Relaxed structures: Fm-3m TaC(100) on P6/mmm YB2(10-11)

5 cells of TaC(100) on 3 of YB2(10-11), with [031] along [1-10-1]; the film is strained by −0.8% and −3.6% in the plane and +0.7% along its normal. The learned potential PET-MAD placed the film on the substrate, for up to three pairs of terminations. DFT then relaxed up to 6 Å on each side of the interface, with the rest of the substrate held and the rest of the film rigid, and the same atoms of each slab alone.

The interface (36 B, 30 C, 30 Ta and 18 Y atoms), relaxed in r2SCAN+rVV10:
114
Lattice="-4.9437 -4.8007 0 4.9437 -4.8007 0 0 0 38.4" pbc="T T F"
B 0.003 -6.433 6.61
Y -3.295 -3.763 6.57
Y 0.001 -3.763 6.57
Y 3.296 -3.763 6.57
B -1.645 -1.632 6.61
B 1.65 -1.632 6.61
B -1.647 -5.883 7.076
B 1.649 -5.883 7.076
B 0.001 -1.083 7.076
B 0 -9.447 8.617
B -1.648 -4.646 8.617
B 1.648 -4.646 8.617
Y 0 -6.807 9.055
Y -1.648 -2.006 9.055
Y 1.648 -2.006 9.055
B -3.297 -4.107 9.342
B -0.001 -4.107 9.342
B 3.295 -4.107 9.342
B -1.647 -7.781 10.923
B 1.649 -7.781 10.923
B 0.001 -2.981 10.923
Y -1.648 -5.091 11.296
Y 1.648 -5.091 11.296
Y 0 -0.29 11.296
B 0 -7.208 11.678
B -1.648 -2.408 11.678
B 1.648 -2.408 11.678
B -3.296 -6.077 13.208
B 0 -6.077 13.208
B 3.296 -6.077 13.208
Y -3.296 -3.394 13.591
Y 0 -3.394 13.591
Y 3.296 -3.394 13.591
B -1.644 -5.52 13.978
B 1.634 -5.514 13.965
B 0.007 -0.716 13.969
B 0 -9.196 15.486
B -1.647 -4.379 15.492
B 1.64 -4.38 15.489
Y -1.635 -1.686 15.831
Y 1.659 -1.701 15.907
Y -0.018 -6.508 15.953
B -3.316 -3.832 16.248
B 0.015 -3.827 16.261
B 3.311 -3.849 16.259
B 1.667 -7.435 17.667
B -1.632 -7.598 17.79
B -0.012 -2.621 17.781
Y 1.598 -4.761 18.176
Y -1.687 -4.63 18.192
Y -0.031 -0.032 18.241
B -1.718 -2.049 18.294
B 1.802 -2.159 18.515
B 0.004 -6.983 18.605
C -2.808 -6.156 19.825
C 0.396 -7.397 20.273
C 4.351 -5.358 20.649
C 1.401 -4.49 20.614
C -1.573 -3.577 20.604
Ta 0.332 -2.56 20.608
Ta 2.439 -6.425 20.723
Ta 3.319 -3.452 20.664
Ta -0.532 -5.46 20.776
Ta -3.541 -4.435 20.859
C 0.411 -2.53 22.846
C 2.389 -6.381 22.882
C -0.57 -5.426 22.902
C -3.542 -4.464 22.941
Ta 1.4 -4.45 22.869
Ta -1.538 -3.508 22.906
C 3.363 -3.5 22.858
Ta -0.597 -0.604 22.88
Ta 0.396 -7.344 22.951
Ta -2.564 -6.396 22.982
C 0.409 -7.341 25.132
C -2.553 -6.383 25.132
Ta 2.394 -6.379 25.111
Ta -0.571 -5.417 25.116
Ta -3.546 -4.463 25.12
C 1.402 -4.461 25.14
C -1.569 -3.504 25.146
Ta 3.371 -3.51 25.113
Ta 0.407 -2.541 25.124
C -0.576 -0.62 25.149
Ta 0.412 -7.342 27.371
Ta -2.554 -6.382 27.371
C 2.39 -6.382 27.371
C -0.576 -5.422 27.371
C -3.543 -4.462 27.371
Ta 1.401 -4.462 27.371
Ta -1.565 -3.502 27.371
C 3.379 -3.502 27.371
C 0.412 -2.542 27.371
Ta -0.576 -0.621 27.371
C 0.413 -7.342 29.634
C -2.553 -6.381 29.634
Ta 2.39 -6.381 29.554
Ta -0.576 -5.421 29.554
Ta -3.542 -4.461 29.554
C 1.402 -4.461 29.634
C -1.565 -3.501 29.634
Ta 3.379 -3.501 29.554
Ta 0.413 -2.54 29.554
C -0.576 -0.621 29.634
Ta 0.417 -7.338 31.706
Ta -2.549 -6.378 31.706
Ta 1.406 -4.457 31.706
Ta -1.56 -3.497 31.706
Ta -0.571 -0.617 31.706
C 2.395 -6.378 31.95
C -0.571 -5.418 31.95
C -3.537 -4.458 31.95
C 3.384 -3.498 31.95
C 0.418 -2.538 31.95

The strained slab of Fm-3m TaC(100) alone (30 C and 30 Ta atoms), relaxed in r2SCAN+rVV10:
60
Lattice="-4.9437 -4.8007 0 4.9437 -4.8007 0 0 0 25.6" pbc="T T F"
C 0.311 -7.227 7.146
C -2.655 -6.267 7.146
C 4.266 -5.307 7.146
C 1.3 -4.347 7.146
C -1.666 -3.387 7.146
Ta 2.289 -6.267 7.346
Ta -0.677 -5.307 7.345
Ta -3.643 -4.347 7.345
Ta 3.278 -3.387 7.346
Ta 0.312 -2.427 7.346
C 2.289 -6.267 9.416
C -0.677 -5.307 9.416
C -3.643 -4.347 9.416
C 3.278 -3.387 9.416
C 0.312 -2.426 9.416
Ta 0.312 -7.227 9.501
Ta -2.655 -6.267 9.502
Ta 4.267 -5.307 9.501
Ta 1.301 -4.347 9.501
Ta -1.666 -3.387 9.501
C 0.312 -7.227 11.714
C -2.654 -6.266 11.714
Ta 2.29 -6.266 11.651
Ta -0.676 -5.306 11.651
C 4.267 -5.306 11.714
Ta -3.643 -4.346 11.651
C 1.301 -4.346 11.714
C -1.665 -3.386 11.714
Ta 3.279 -3.386 11.651
Ta 0.312 -2.426 11.651
Ta 0.312 -7.227 13.921
Ta -2.654 -6.267 13.921
C 2.29 -6.267 13.921
C -0.677 -5.307 13.921
Ta 4.267 -5.307 13.921
C -3.643 -4.347 13.921
Ta 1.301 -4.347 13.921
Ta -1.665 -3.387 13.921
C 3.278 -3.387 13.921
C 0.312 -2.426 13.921
Ta 2.29 -6.266 16.104
Ta -0.676 -5.306 16.104
Ta -3.643 -4.346 16.104
Ta 3.279 -3.386 16.104
Ta 0.312 -2.425 16.104
C 0.313 -7.227 16.184
C -2.654 -6.266 16.184
C 4.268 -5.306 16.184
C 1.301 -4.346 16.184
C -1.665 -3.386 16.184
Ta 0.317 -7.223 18.256
Ta -2.649 -6.263 18.256
Ta 4.272 -5.302 18.256
Ta 1.306 -4.342 18.256
Ta -1.66 -3.382 18.256
C 2.295 -6.263 18.5
C -0.671 -5.303 18.5
C -3.638 -4.343 18.5
C 3.284 -3.383 18.5
C 0.317 -2.423 18.5
